Relaxed structures from a DFT study of Cl substituting for Mo at the (114)[1-10] symmetric tilt grain boundary in C11b MoSi2

They can include metastable forms and reference structures, such as a clean host or a free molecule. Learned potentials proposed many of the starting structures, and made any amorphous part.

A periodic cell (ClMo47Si96), relaxed in r2SCAN with the first 24 atoms held:
144
Lattice="6.792 -5.9819 0 6.792 5.9819 0 0 0 24.0344" pbc="T T T"
Si 7.597 -3.349 0.242
Si 5.333 2.633 0.242
Si 9.861 2.633 0.242
Mo 2.32 -0.952 0.492
Mo 6.848 -0.952 0.492
Mo 11.376 -0.952 0.492
Si 2.655 1.518 0.981
Si 7.183 1.518 0.981
Si 11.711 1.518 0.981
Si 4.716 -1.73 1.651
Si 9.244 -1.73 1.651
Si 6.98 4.252 1.651
Si 2.054 0.121 22.04
Si 6.582 0.121 22.04
Si 11.11 0.121 22.04
Si 6.552 -2.538 22.349
Si 4.288 3.444 22.349
Si 8.816 3.444 22.349
Mo 6.556 -5.119 22.925
Mo 4.292 0.863 22.925
Mo 8.82 0.863 22.925
Si 4.53 -1.563 23.307
Si 9.058 -1.563 23.307
Si 6.794 4.419 23.307
Mo 7.063 -5.199 2.061
Mo 4.801 0.782 2.06
Mo 9.327 0.78 2.062
Si 4.721 3.348 2.55
Si 9.247 3.344 2.542
Si 6.984 -2.635 2.553
Si 2.511 -0.052 2.994
Si 7.039 -0.055 2.998
Si 11.566 -0.052 2.999
Mo 4.764 -3.479 3.507
Mo 9.292 -3.478 3.51
Mo 7.029 2.502 3.504
Si 4.781 -0.903 4.04
Si 9.305 -0.906 4.043
Si 7.038 5.08 4.037
Si 7.034 -4.333 4.48
Si 4.774 1.648 4.477
Si 9.3 1.643 4.475
Mo 2.524 -1.778 4.97
Mo 7.052 -1.776 4.995
Mo 4.785 4.21 4.984
Si 2.529 0.79 5.487
Si 7.051 0.779 5.489
Si 11.576 0.782 5.498
Si 4.794 -2.633 5.962
Si 9.319 -2.628 5.963
Si 7.051 3.352 5.95
Mo 0.273 -0.055 6.452
Mo 4.8 -0.061 6.455
Mo 9.321 -0.067 6.469
Si 7.063 -3.481 7.002
Si 4.801 2.513 6.98
Si 9.329 2.49 6.968
Si 2.531 -0.942 7.362
Si 7.064 -0.909 7.463
Si 11.596 -0.894 7.46
Mo 7.073 1.637 7.94
Mo 2.549 1.624 7.968
Mo 11.595 1.637 7.963
Si 4.834 -1.752 8.444
Si 7.059 4.235 8.427
Si 9.32 -1.747 8.455
Si 7.075 -5.205 8.902
Si 4.858 0.81 8.909
Si 9.339 0.772 8.908
Mo 9.317 3.339 9.353
Mo 4.825 3.383 9.372
Mo 7.056 -2.656 9.453
Si 2.69 -0.228 9.715
Si 7.098 -0.099 10
Si 11.607 -0.126 10.081
Si 4.72 -3.41 10.338
Si 9.449 -3.326 10.297
Si 7.095 2.546 10.322
Mo 4.914 -0.874 10.86
Mo 9.345 -0.869 10.925
Mo 7.195 5.096 10.85
Si 6.561 -4.443 11.339
Si 9.094 1.59 11.283
Si 4.687 1.671 11.331
Cl 2.118 0.473 11.75
Si 8.048 -2.657 12.143
Si 3.796 -2.508 12.331
Si 6.077 3.43 12.259
Mo 6.818 0.972 12.472
Mo 11.133 1.032 12.594
Si 10.923 -1.504 13.028
Si 6.35 -1.427 13.072
Si 8.616 4.344 13.203
Si 4.154 1.714 13.634
Si 6.543 -4.272 13.716
Si 8.866 1.745 13.682
Mo 8.745 -0.789 14.07
Mo 6.466 5.175 14.116
Mo 4.221 -0.775 14.153
Si 4.309 -3.34 14.613
Si 8.785 -3.332 14.551
Si 6.537 2.606 14.576
Si 1.98 0.097 14.991
Si 6.536 0.08 15.048
Si 11.033 0.063 15.049
Mo 6.528 -2.487 15.542
Mo 4.269 3.479 15.521
Mo 8.79 3.464 15.581
Si 6.523 -5.084 16.104
Si 4.271 0.917 16.082
Si 8.802 0.909 16.077
Si 8.811 -1.653 16.503
Si 4.262 -1.644 16.546
Si 6.534 4.329 16.528
Mo 8.793 -4.202 17.022
Mo 6.536 1.774 17.024
Mo 11.065 1.776 17.042
Si 2.011 -0.771 17.525
Si 6.544 -0.779 17.538
Si 11.071 -0.786 17.532
Si 6.542 -3.355 18.011
Si 4.282 2.626 18.001
Si 8.81 2.619 18.025
Mo 4.28 0.063 18.506
Mo 8.812 0.056 18.495
Mo 13.337 0.057 18.506
Si 4.289 -2.509 19.038
Si 8.816 -2.513 19.027
Si 6.553 3.471 19.033
Si 2.025 0.904 19.495
Si 6.555 0.901 19.498
Si 11.083 0.899 19.503
Mo 2.035 -1.64 19.994
Mo 6.563 -1.64 19.989
Mo 11.091 -1.642 19.986
Si 6.567 -4.234 20.498
Si 4.301 1.749 20.496
Si 8.83 1.746 20.499
Si 4.298 -0.781 20.936
Si 8.828 -0.784 20.934
Si 6.564 5.199 20.937
Mo 4.317 -3.351 21.44
Mo 8.845 -3.349 21.437
Mo 6.58 2.631 21.437

A periodic cell (ClMo47Si96), relaxed in r2SCAN with the first 24 atoms held:
144
Lattice="6.792 -5.9819 0 6.792 5.9819 0 0 0 24.0344" pbc="T T T"
Si 7.597 -3.349 0.242
Si 5.333 2.633 0.242
Si 9.861 2.633 0.242
Mo 2.32 -0.952 0.492
Mo 6.848 -0.952 0.492
Mo 11.376 -0.952 0.492
Si 2.655 1.518 0.981
Si 7.183 1.518 0.981
Si 11.711 1.518 0.981
Si 4.716 -1.73 1.651
Si 9.244 -1.73 1.651
Si 6.98 4.252 1.651
Si 2.054 0.121 22.04
Si 6.582 0.121 22.04
Si 11.11 0.121 22.04
Si 6.552 -2.538 22.349
Si 4.288 3.444 22.349
Si 8.816 3.444 22.349
Mo 6.556 -5.119 22.925
Mo 4.292 0.863 22.925
Mo 8.82 0.863 22.925
Si 4.53 -1.563 23.307
Si 9.058 -1.563 23.307
Si 6.794 4.419 23.307
Mo 4.763 0.784 2.05
Mo 9.291 0.784 2.05
Mo 7.027 -5.198 2.05
Si 6.953 -2.63 2.541
Si 4.69 3.353 2.544
Si 9.217 3.353 2.542
Si 2.466 -0.043 2.994
Si 6.994 -0.042 2.993
Si 11.522 -0.045 2.993
Mo 4.714 -3.468 3.495
Mo 9.241 -3.467 3.498
Mo 6.978 2.515 3.497
Si 4.713 -0.889 4.029
Si 9.243 -0.891 4.028
Si 6.978 5.093 4.034
Si 6.972 -4.321 4.465
Si 4.707 1.665 4.468
Si 9.237 1.663 4.465
Mo 2.45 -1.755 4.966
Mo 6.978 -1.754 4.966
Mo 11.504 -1.756 4.972
Si 2.439 0.804 5.48
Si 6.969 0.808 5.476
Si 11.498 0.8 5.476
Si 4.704 -2.604 5.94
Si 9.232 -2.604 5.945
Si 6.969 3.381 5.947
Mo 0.175 -0.035 6.446
Mo 4.701 -0.031 6.436
Mo 9.23 -0.042 6.438
Si 6.957 -3.458 6.948
Si 4.697 2.543 6.976
Si 9.225 2.54 6.961
Si 2.429 -0.873 7.43
Si 6.956 -0.875 7.412
Si 11.494 -0.876 7.444
Mo 2.412 1.678 7.931
Mo 6.951 1.679 7.919
Mo 11.492 1.665 7.914
Si 4.678 -1.722 8.41
Si 9.225 -1.734 8.428
Si 6.953 4.264 8.452
Si 9.229 0.804 8.838
Si 6.945 -5.154 8.891
Si 4.675 0.837 8.859
Mo 9.222 3.371 9.343
Mo 6.921 -2.581 9.383
Mo 4.68 3.385 9.395
Si 2.384 -0.076 9.948
Si 6.945 -0.011 9.882
Si 11.491 -0.091 9.991
Si 4.681 -3.457 10.28
Si 9.203 -3.41 10.332
Si 7.022 2.587 10.328
Mo 9.173 -0.865 10.809
Mo 4.672 -0.816 10.806
Mo 6.985 5.162 10.89
Si 9.143 1.579 11.186
Si 6.844 -4.315 11.304
Si 4.486 1.598 11.257
Si 6.717 -1.568 11.819
Si 5.86 3.414 12.221
Si 4.036 -2.571 12.348
Mo 6.785 0.982 12.391
Si 8.6 -2.608 12.54
Mo 2.245 0.931 12.468
Mo 11.378 0.974 12.451
Si 1.973 -1.497 12.887
Si 10.811 -1.456 13.129
Si 8.961 2.129 13.448
Si 6.681 -4.277 13.707
Si 4.391 1.665 13.685
Cl 8.318 -0.059 13.913
Mo 4.325 -0.803 14.111
Mo 6.636 5.179 14.059
Si 6.641 2.629 14.545
Si 4.453 -3.367 14.589
Si 8.917 -3.342 14.672
Si 2.115 0.017 15.009
Si 11.241 0.026 15.036
Si 6.418 -0.083 15.179
Mo 8.893 3.441 15.547
Mo 4.379 3.467 15.552
Mo 6.623 -2.579 15.662
Si 6.644 -5.125 16.09
Si 4.303 0.894 16.096
Si 8.919 0.948 16.208
Si 4.362 -1.677 16.542
Si 8.893 -1.652 16.537
Si 6.643 4.304 16.509
Mo 2.099 1.736 17.044
Mo 6.609 1.724 16.986
Mo 11.153 1.739 17.028
Si 2.087 -0.801 17.532
Si 11.148 -0.814 17.543
Si 6.625 -0.834 17.586
Si 6.618 -3.384 18.027
Si 4.353 2.602 18.019
Si 8.875 2.619 18.023
Mo 4.34 0.04 18.514
Mo 8.876 0.042 18.535
Mo 13.403 0.033 18.504
Si 4.348 -2.532 19.039
Si 8.872 -2.528 19.032
Si 6.601 3.454 19.028
Si 2.078 0.882 19.509
Si 6.597 0.886 19.507
Si 11.146 0.881 19.512
Mo 2.074 -1.66 19.986
Mo 6.603 -1.657 20.01
Mo 11.136 -1.656 19.994
Si 6.603 -4.246 20.503
Si 4.334 1.738 20.501
Si 8.863 1.734 20.505
Si 4.326 -0.792 20.939
Si 8.858 -0.792 20.945
Si 6.592 5.189 20.938
Mo 4.339 -3.359 21.434
Mo 8.868 -3.36 21.436
Mo 6.603 2.627 21.43

A periodic cell (ClMo47Si96), relaxed in r2SCAN with the first 24 atoms held:
144
Lattice="6.792 -5.9819 0 6.792 5.9819 0 0 0 24.0344" pbc="T T T"
Si 7.597 -3.349 0.242
Si 5.333 2.633 0.242
Si 9.861 2.633 0.242
Mo 2.32 -0.952 0.492
Mo 6.848 -0.952 0.492
Mo 11.376 -0.952 0.492
Si 2.655 1.518 0.981
Si 7.183 1.518 0.981
Si 11.711 1.518 0.981
Si 4.716 -1.73 1.651
Si 9.244 -1.73 1.651
Si 6.98 4.252 1.651
Si 2.054 0.121 22.04
Si 6.582 0.121 22.04
Si 11.11 0.121 22.04
Si 6.552 -2.538 22.349
Si 4.288 3.444 22.349
Si 8.816 3.444 22.349
Mo 6.556 -5.119 22.925
Mo 4.292 0.863 22.925
Mo 8.82 0.863 22.925
Si 4.53 -1.563 23.307
Si 9.058 -1.563 23.307
Si 6.794 4.419 23.307
Mo 7.059 -5.212 2.058
Mo 4.795 0.769 2.057
Mo 9.323 0.767 2.056
Si 9.244 3.333 2.547
Si 6.982 -2.65 2.554
Si 4.716 3.332 2.55
Si 2.504 -0.065 2.998
Si 7.033 -0.072 2.998
Si 11.562 -0.069 2.995
Mo 4.761 -3.499 3.49
Mo 9.285 -3.496 3.502
Mo 7.024 2.478 3.498
Si 4.766 -0.927 4.035
Si 9.303 -0.93 4.041
Si 7.033 5.052 4.031
Si 7.031 -4.348 4.497
Si 4.764 1.623 4.475
Si 9.298 1.619 4.471
Mo 2.519 -1.806 4.968
Mo 7.041 -1.801 4.989
Mo 4.777 4.172 4.977
Si 7.051 0.743 5.495
Si 11.578 0.74 5.478
Si 2.508 0.755 5.492
Si 4.784 -2.678 5.939
Si 7.049 3.317 5.943
Si 9.306 -2.667 5.974
Mo 0.266 -0.117 6.429
Mo 4.782 -0.095 6.451
Mo 9.325 -0.102 6.457
Si 4.794 2.465 6.984
Si 9.323 2.464 6.958
Si 7.042 -3.493 7.086
Si 2.538 -0.944 7.446
Si 7.062 -0.953 7.452
Si 11.571 -0.972 7.456
Mo 7.074 1.581 7.937
Mo 11.585 1.559 7.916
Mo 2.524 1.602 7.98
Si 4.775 -1.833 8.376
Si 7.056 4.15 8.395
Si 9.263 -1.828 8.495
Si 7.109 -5.336 8.823
Si 4.844 0.706 8.893
Si 9.349 0.718 8.888
Mo 4.806 3.279 9.397
Mo 9.319 3.285 9.362
Si 11.691 -0.234 10.012
Si 7.196 -0.07 10.049
Si 2.645 -0.165 10.053
Si 4.496 -3.765 10.339
Si 7.066 2.474 10.302
Si 9.403 -3.458 10.371
Cl 6.575 -2.866 10.399
Mo 5.002 -1.026 10.797
Mo 7.243 4.974 10.806
Mo 9.469 -0.902 10.899
Si 4.495 1.37 11.283
Si 8.985 1.51 11.317
Si 6.519 -4.96 11.662
Si 5.951 3.388 12.15
Si 3.738 -2.551 12.263
Si 8.371 -2.56 12.34
Mo 2.055 1.02 12.583
Mo 6.629 0.997 12.559
Mo 11.07 1.026 12.633
Si 1.86 -1.492 13.036
Si 6.457 -1.493 13.127
Si 10.914 -1.49 13.072
Si 6.554 -4.089 13.742
Si 4.272 1.774 13.657
Si 8.783 1.78 13.697
Mo 6.485 5.272 14.009
Mo 4.25 -0.734 14.076
Mo 8.778 -0.726 14.136
Si 4.272 -3.294 14.621
Si 8.839 -3.304 14.63
Si 6.546 2.701 14.562
Si 2.007 0.1 15.035
Si 6.537 0.111 15.058
Si 11.061 0.104 15.074
Mo 4.283 3.528 15.539
Mo 8.788 3.539 15.538
Mo 6.537 -2.446 15.59
Si 6.538 -5.032 16.082
Si 4.279 0.95 16.073
Si 8.804 0.953 16.094
Si 4.273 -1.596 16.517
Si 8.814 -1.602 16.542
Si 6.543 4.378 16.508
Mo 8.807 -4.174 17.035
Mo 6.54 1.818 17.025
Mo 11.07 1.813 17.041
Si 2.019 -0.748 17.533
Si 6.547 -0.743 17.549
Si 11.08 -0.749 17.542
Si 6.551 -3.327 18.023
Si 4.287 2.653 18.01
Si 8.812 2.658 18.009
Mo 4.285 0.089 18.498
Mo 8.818 0.088 18.507
Mo 13.343 0.086 18.495
Si 4.292 -2.485 19.035
Si 8.822 -2.489 19.038
Si 6.557 3.496 19.029
Si 2.031 0.921 19.503
Si 6.558 0.926 19.498
Si 11.088 0.922 19.505
Mo 2.038 -1.621 19.99
Mo 6.566 -1.622 19.995
Mo 11.094 -1.622 19.991
Si 6.569 -4.222 20.499
Si 4.305 1.761 20.496
Si 8.832 1.762 20.497
Si 4.302 -0.769 20.934
Si 8.83 -0.77 20.937
Si 6.566 5.211 20.934
Mo 4.319 -3.34 21.436
Mo 8.847 -3.341 21.437
Mo 6.582 2.643 21.434

A periodic cell (ClMo47Si96), relaxed in r2SCAN with the first 24 atoms held:
144
Lattice="6.792 -5.9819 0 6.792 5.9819 0 0 0 24.0344" pbc="T T T"
Si 7.597 -3.349 0.242
Si 5.333 2.633 0.242
Si 9.861 2.633 0.242
Mo 2.32 -0.952 0.492
Mo 6.848 -0.952 0.492
Mo 11.376 -0.952 0.492
Si 2.655 1.518 0.981
Si 7.183 1.518 0.981
Si 11.711 1.518 0.981
Si 4.716 -1.73 1.651
Si 9.244 -1.73 1.651
Si 6.98 4.252 1.651
Si 2.054 0.121 22.04
Si 6.582 0.121 22.04
Si 11.11 0.121 22.04
Si 6.552 -2.538 22.349
Si 4.288 3.444 22.349
Si 8.816 3.444 22.349
Mo 6.556 -5.119 22.925
Mo 4.292 0.863 22.925
Mo 8.82 0.863 22.925
Si 4.53 -1.563 23.307
Si 9.058 -1.563 23.307
Si 6.794 4.419 23.307
Mo 7.028 -5.2 2.054
Mo 4.764 0.783 2.054
Mo 9.293 0.783 2.055
Si 6.954 -2.631 2.543
Si 4.691 3.351 2.546
Si 9.219 3.351 2.546
Si 2.468 -0.045 2.996
Si 6.996 -0.045 2.994
Si 11.524 -0.046 2.995
Mo 4.716 -3.47 3.501
Mo 9.244 -3.47 3.502
Mo 6.98 2.512 3.503
Si 4.715 -0.893 4.034
Si 9.245 -0.893 4.035
Si 6.98 5.087 4.034
Si 6.975 -4.324 4.466
Si 4.71 1.661 4.472
Si 9.239 1.66 4.473
Mo 2.452 -1.76 4.976
Mo 6.98 -1.758 4.971
Mo 11.508 -1.759 4.976
Si 2.443 0.801 5.485
Si 6.973 0.804 5.483
Si 11.501 0.795 5.48
Si 4.705 -2.609 5.947
Si 9.238 -2.609 5.95
Si 6.972 3.374 5.951
Mo 0.178 -0.043 6.447
Mo 4.704 -0.038 6.445
Mo 9.234 -0.042 6.454
Si 6.963 -3.463 6.947
Si 4.699 2.536 6.98
Si 9.229 2.532 6.977
Si 2.435 -0.88 7.441
Si 6.962 -0.878 7.414
Si 11.493 -0.882 7.447
Mo 2.419 1.666 7.937
Mo 6.958 1.672 7.936
Mo 11.491 1.658 7.929
Si 4.68 -1.728 8.423
Si 9.232 -1.74 8.434
Si 6.955 4.255 8.45
Si 6.954 -5.187 8.862
Si 4.675 0.82 8.873
Si 9.241 0.807 8.884
Mo 6.939 -2.586 9.362
Mo 4.679 3.373 9.38
Mo 9.217 3.369 9.38
Si 6.956 -0.026 9.886
Si 2.395 -0.086 9.983
Si 11.492 -0.105 10.01
Si 4.709 -3.465 10.284
Si 9.239 -3.415 10.344
Si 6.988 2.59 10.327
Mo 4.703 -0.838 10.829
Mo 9.177 -0.855 10.883
Mo 6.972 5.154 10.884
Si 6.902 -4.315 11.174
Si 4.538 1.597 11.266
Si 9.048 1.6 11.267
Si 6.779 -1.553 11.799
Si 3.744 -2.621 12.246
Si 6.095 3.348 12.344
Si 8.574 -2.666 12.536
Mo 2.304 0.912 12.513
Mo 6.759 0.924 12.471
Mo 11.242 0.942 12.518
Si 1.904 -1.555 13.037
Si 11.007 -1.532 12.992
Si 6.693 -4.518 13.454
Si 4.435 1.639 13.683
Si 8.842 1.681 13.671
Mo 4.435 -0.851 14.098
Mo 8.967 -0.76 14.135
Mo 6.598 5.156 14.152
Cl 6.242 -2.52 14.527
Si 4.205 -3.522 14.618
Si 6.654 2.619 14.612
Si 9.072 -3.431 14.676
Si 2.164 -0.011 15.045
Si 6.689 0.127 15.001
Si 11.162 -0.01 15.092
Mo 8.891 3.463 15.546
Mo 4.403 3.435 15.574
Si 6.634 -5.122 16.128
Si 4.404 0.857 16.088
Si 8.9 0.882 16.101
Si 8.831 -1.69 16.505
Si 4.357 -1.693 16.584
Si 6.633 4.317 16.563
Mo 2.087 1.749 17.021
Mo 6.635 1.747 17.03
Mo 11.133 1.735 17.056
Si 6.621 -0.802 17.527
Si 2.089 -0.807 17.55
Si 11.128 -0.823 17.552
Si 6.605 -3.345 17.916
Si 4.354 2.612 18.011
Si 8.879 2.612 18.024
Mo 4.336 0.048 18.497
Mo 8.877 0.043 18.506
Mo 13.402 0.031 18.518
Si 8.866 -2.531 19.034
Si 6.603 3.46 19.044
Si 4.339 -2.537 19.054
Si 2.065 0.889 19.513
Si 6.607 0.884 19.495
Si 11.134 0.883 19.515
Mo 2.076 -1.651 19.998
Mo 11.128 -1.656 19.997
Mo 6.599 -1.646 19.983
Si 6.597 -4.228 20.48
Si 4.332 1.741 20.502
Si 8.864 1.738 20.504
Si 4.323 -0.79 20.943
Si 8.855 -0.791 20.94
Si 6.588 5.193 20.943
Mo 4.34 -3.356 21.445
Mo 8.863 -3.355 21.437
Mo 6.603 2.622 21.434

A periodic cell (ClMo47Si96), relaxed in r2SCAN with the first 24 atoms held:
144
Lattice="6.792 -5.9819 0 6.792 5.9819 0 0 0 24.0344" pbc="T T T"
Si 7.597 -3.349 0.242
Si 5.333 2.633 0.242
Si 9.861 2.633 0.242
Mo 2.32 -0.952 0.492
Mo 6.848 -0.952 0.492
Mo 11.376 -0.952 0.492
Si 2.655 1.518 0.981
Si 7.183 1.518 0.981
Si 11.711 1.518 0.981
Si 4.716 -1.73 1.651
Si 9.244 -1.73 1.651
Si 6.98 4.252 1.651
Si 2.054 0.121 22.04
Si 6.582 0.121 22.04
Si 11.11 0.121 22.04
Si 6.552 -2.538 22.349
Si 4.288 3.444 22.349
Si 8.816 3.444 22.349
Mo 6.556 -5.119 22.925
Mo 4.292 0.863 22.925
Mo 8.82 0.863 22.925
Si 4.53 -1.563 23.307
Si 9.058 -1.563 23.307
Si 6.794 4.419 23.307
Mo 9.301 0.775 2.048
Mo 7.036 -5.206 2.054
Mo 4.771 0.773 2.05
Si 6.961 -2.644 2.542
Si 4.694 3.34 2.538
Si 9.225 3.342 2.542
Si 2.477 -0.058 2.993
Si 7.005 -0.063 2.982
Si 11.534 -0.057 2.99
Mo 4.729 -3.485 3.502
Mo 9.254 -3.486 3.499
Mo 6.991 2.494 3.491
Si 4.729 -0.914 4.03
Si 9.255 -0.911 4.031
Si 6.996 5.073 4.032
Si 6.991 -4.343 4.471
Si 4.719 1.639 4.46
Si 9.255 1.636 4.46
Mo 2.471 -1.785 4.971
Mo 6.995 -1.789 4.97
Mo 11.523 -1.782 4.959
Si 6.979 0.761 5.447
Si 2.464 0.775 5.484
Si 11.523 0.776 5.482
Si 6.986 3.348 5.934
Si 4.733 -2.639 5.952
Si 9.252 -2.632 5.964
Mo 0.204 -0.066 6.448
Mo 4.726 -0.077 6.435
Mo 9.256 -0.068 6.434
Si 4.718 2.486 6.939
Si 9.259 2.498 6.937
Si 6.995 -3.488 6.977
Si 2.467 -0.902 7.446
Si 6.982 -0.927 7.416
Si 11.516 -0.937 7.401
Mo 2.462 1.625 7.946
Mo 6.972 1.618 7.874
Mo 11.52 1.596 7.978
Si 4.715 -1.774 8.441
Si 6.997 4.21 8.418
Si 9.241 -1.727 8.467
Si 9.206 0.854 8.828
Si 7.044 -5.206 8.889
Si 4.723 0.741 8.872
Mo 4.732 3.318 9.325
Mo 9.232 3.364 9.341
Mo 6.979 -2.65 9.382
Si 6.972 -0.164 9.945
Si 11.655 -0.191 9.871
Si 2.504 -0.112 10.034
Si 6.853 2.334 10.189
Si 4.768 -3.444 10.342
Si 9.292 -3.391 10.309
Mo 4.783 -0.885 10.865
Mo 7.072 5.069 10.909
Cl 9.684 0.058 11.126
Si 6.838 -4.439 11.289
Si 4.475 1.542 11.259
Si 8.517 2.828 11.631
Si 8.414 -2.523 12.233
Si 5.878 3.404 12.187
Si 3.981 -2.659 12.375
Mo 6.639 1.057 12.547
Mo 11.351 0.914 12.598
Mo 2.188 0.971 12.561
Si 6.506 -1.454 12.976
Si 1.961 -1.418 13.165
Si 10.993 -1.569 13.274
Si 6.694 -4.197 13.665
Si 4.363 1.714 13.684
Si 8.888 1.661 13.702
Mo 4.298 -0.801 14.106
Mo 6.568 5.256 14.128
Mo 8.856 -0.788 14.169
Si 4.386 -3.372 14.636
Si 8.903 -3.338 14.612
Si 6.622 2.676 14.583
Si 6.588 0.077 15.048
Si 2.076 0.09 15.102
Si 11.132 0.074 15.117
Mo 6.607 -2.482 15.539
Mo 8.863 3.485 15.55
Mo 4.34 3.481 15.604
Si 6.604 -5.054 16.099
Si 4.343 0.917 16.091
Si 8.851 0.922 16.111
Si 4.336 -1.642 16.532
Si 6.608 4.345 16.543
Si 8.863 -1.634 16.551
Mo 2.07 1.783 17.046
Mo 6.592 1.785 17.041
Mo 11.125 1.784 17.051
Si 6.592 -0.774 17.545
Si 2.067 -0.781 17.552
Si 11.127 -0.779 17.566
Si 6.599 -3.348 18.017
Si 4.332 2.623 18.04
Si 8.856 2.63 18.022
Mo 4.326 0.063 18.507
Mo 8.853 0.064 18.515
Mo 13.386 0.069 18.513
Si 4.326 -2.506 19.043
Si 8.854 -2.506 19.046
Si 6.589 3.476 19.041
Si 2.062 0.905 19.51
Si 6.587 0.908 19.505
Si 11.118 0.906 19.513
Mo 2.063 -1.636 19.996
Mo 6.591 -1.636 19.994
Mo 11.119 -1.637 20.003
Si 6.59 -4.23 20.502
Si 4.325 1.748 20.506
Si 8.853 1.751 20.504
Si 4.318 -0.781 20.94
Si 8.845 -0.779 20.943
Si 6.583 5.202 20.941
Mo 4.333 -3.347 21.44
Mo 8.861 -3.348 21.441
Mo 6.596 2.634 21.439

A periodic cell (ClMo47Si96), relaxed in r2SCAN with the first 24 atoms held:
144
Lattice="6.792 -5.9819 0 6.792 5.9819 0 0 0 24.0344" pbc="T T T"
Si 7.597 -3.349 0.242
Si 5.333 2.633 0.242
Si 9.861 2.633 0.242
Mo 2.32 -0.952 0.492
Mo 6.848 -0.952 0.492
Mo 11.376 -0.952 0.492
Si 2.655 1.518 0.981
Si 7.183 1.518 0.981
Si 11.711 1.518 0.981
Si 4.716 -1.73 1.651
Si 9.244 -1.73 1.651
Si 6.98 4.252 1.651
Si 2.054 0.121 22.04
Si 6.582 0.121 22.04
Si 11.11 0.121 22.04
Si 6.552 -2.538 22.349
Si 4.288 3.444 22.349
Si 8.816 3.444 22.349
Mo 6.556 -5.119 22.925
Mo 4.292 0.863 22.925
Mo 8.82 0.863 22.925
Si 4.53 -1.563 23.307
Si 9.058 -1.563 23.307
Si 6.794 4.419 23.307
Mo 7.046 -5.204 2.063
Mo 4.783 0.776 2.064
Mo 9.309 0.779 2.067
Si 6.969 -2.637 2.549
Si 4.707 3.345 2.544
Si 9.235 3.342 2.546
Si 2.491 -0.058 2.991
Si 7.018 -0.056 2.996
Si 11.546 -0.053 2.996
Mo 4.741 -3.48 3.516
Mo 9.27 -3.482 3.504
Mo 7.006 2.499 3.51
Si 4.749 -0.908 4.04
Si 9.272 -0.904 4.039
Si 7.014 5.075 4.035
Si 7.006 -4.337 4.473
Si 4.745 1.643 4.469
Si 9.27 1.644 4.479
Mo 2.492 -1.784 4.988
Mo 7.019 -1.776 4.994
Mo 11.539 -1.772 4.98
Si 2.49 0.762 5.469
Si 7.008 0.781 5.489
Si 11.543 0.781 5.494
Si 9.277 -2.64 5.93
Si 7.015 3.354 5.947
Si 4.753 -2.625 5.963
Mo 0.227 -0.065 6.452
Mo 4.762 -0.068 6.462
Mo 9.275 -0.06 6.489
Si 7.015 -3.48 6.978
Si 4.753 2.498 6.956
Si 9.288 2.509 6.988
Si 2.508 -0.923 7.441
Si 11.536 -0.916 7.428
Si 6.996 -0.898 7.469
Mo 2.507 1.621 7.906
Mo 11.567 1.623 7.996
Mo 6.988 1.66 7.951
Si 9.233 -1.844 8.339
Si 7.037 4.215 8.418
Si 4.755 -1.747 8.488
Si 7.158 -5.191 8.868
Si 4.789 0.775 8.909
Si 9.193 0.844 8.888
Mo 9.274 3.347 9.376
Mo 4.72 3.362 9.387
Mo 7.052 -2.638 9.457
Si 11.886 -0.044 9.825
Si 2.555 -0.17 10.014
Si 7.073 -0.11 10.056
Si 9.252 -3.66 10.257
Si 4.777 -3.431 10.376
Si 7.049 2.554 10.367
Mo 7.122 5.067 10.842
Cl 10.3 -1.108 10.896
Mo 4.808 -0.855 10.905
Si 6.737 -4.51 11.341
Si 8.996 1.446 11.277
Si 4.581 1.605 11.298
Si 8.152 -2.613 12.084
Si 3.685 -2.615 12.266
Si 6.068 3.418 12.32
Mo 2.265 0.964 12.464
Mo 6.689 1.004 12.557
Mo 11.187 0.978 12.585
Si 1.848 -1.491 13.015
Si 6.432 -1.468 13.054
Si 11.003 -1.58 13.282
Si 6.565 -4.203 13.671
Si 4.346 1.744 13.686
Si 8.866 1.701 13.67
Mo 4.267 -0.771 14.082
Mo 8.82 -0.808 14.123
Mo 6.528 5.242 14.114
Si 4.33 -3.333 14.581
Si 8.867 -3.344 14.565
Si 6.62 2.642 14.606
Si 2.047 0.064 15.039
Si 6.564 0.07 15.046
Si 11.08 0.08 15.093
Mo 6.575 -2.491 15.527
Mo 8.835 3.495 15.545
Mo 4.319 3.471 15.595
Si 6.58 -5.057 16.087
Si 4.31 0.911 16.082
Si 8.834 0.915 16.085
Si 4.313 -1.64 16.517
Si 8.84 -1.637 16.522
Si 6.582 4.347 16.537
Mo 2.045 1.783 17.02
Mo 6.576 1.78 17.032
Mo 11.1 1.786 17.029
Si 2.048 -0.777 17.535
Si 6.575 -0.777 17.537
Si 11.104 -0.778 17.554
Si 6.578 -3.351 18.006
Si 4.314 2.62 18.031
Si 8.839 2.633 18.006
Mo 4.31 0.063 18.497
Mo 8.836 0.062 18.501
Mo 13.367 0.068 18.503
Si 4.311 -2.507 19.033
Si 8.84 -2.507 19.032
Si 6.578 3.475 19.037
Si 2.048 0.905 19.498
Si 6.577 0.904 19.501
Si 11.104 0.907 19.501
Mo 2.053 -1.636 19.989
Mo 6.58 -1.638 19.986
Mo 11.109 -1.637 19.995
Si 6.581 -4.232 20.497
Si 4.316 1.747 20.501
Si 8.845 1.75 20.497
Si 4.312 -0.781 20.935
Si 8.839 -0.78 20.936
Si 6.577 5.202 20.937
Mo 4.327 -3.348 21.436
Mo 8.855 -3.348 21.435
Mo 6.591 2.632 21.436
